Relaxed crystal structures

CrMoF6 (Fm-3m), relaxed in r2SCAN:
{"group": "Fm-3m", "cell": {"a": 7.879}, "sites": [["Cr", "4a", 0, 0, 0], ["Mo", "4b", 0.5, 0.5, 0.5], ["F", "24e", 0.2412, 0, 0]]}

WMoF6 (Fm-3m), relaxed in r2SCAN:
{"group": "Fm-3m", "cell": {"a": 8.174}, "sites": [["W", "4a", 0, 0, 0], ["Mo", "4b", 0.5, 0.5, 0.5], ["F", "24e", 0.2498, 0, 0]]}

V2MoZn (Fm-3m), relaxed in r2SCAN:
{"group": "Fm-3m", "cell": {"a": 6.109}, "sites": [["Zn", "4a", 0, 0, 0], ["Mo", "4b", 0.5, 0.5, 0.5], ["V", "8c", 0.25, 0.25, 0.25]]}

Ti2MoSn (Fm-3m), relaxed in r2SCAN:
{"group": "Fm-3m", "cell": {"a": 6.48}, "sites": [["Sn", "4a", 0, 0, 0], ["Mo", "4b", 0.5, 0.5, 0.5], ["Ti", "8c", 0.25, 0.25, 0.25]]}

MgV2Mo (Fm-3m), relaxed in r2SCAN:
{"group": "Fm-3m", "cell": {"a": 6.295}, "sites": [["Mg", "4a", 0, 0, 0], ["Mo", "4b", 0.5, 0.5, 0.5], ["V", "8c", 0.25, 0.25, 0.25]]}

VMoF6 (Fm-3m), relaxed in r2SCAN:
{"group": "Fm-3m", "cell": {"a": 7.949}, "sites": [["V", "4a", 0, 0, 0], ["Mo", "4b", 0.5, 0.5, 0.5], ["F", "24e", 0.2442, 0, 0]]}

NiMoF6 (Fm-3m), relaxed in r2SCAN:
{"group": "Fm-3m", "cell": {"a": 7.879}, "sites": [["Ni", "4a", 0, 0, 0], ["Mo", "4b", 0.5, 0.5, 0.5], ["F", "24e", 0.2515, 0, 0]]}
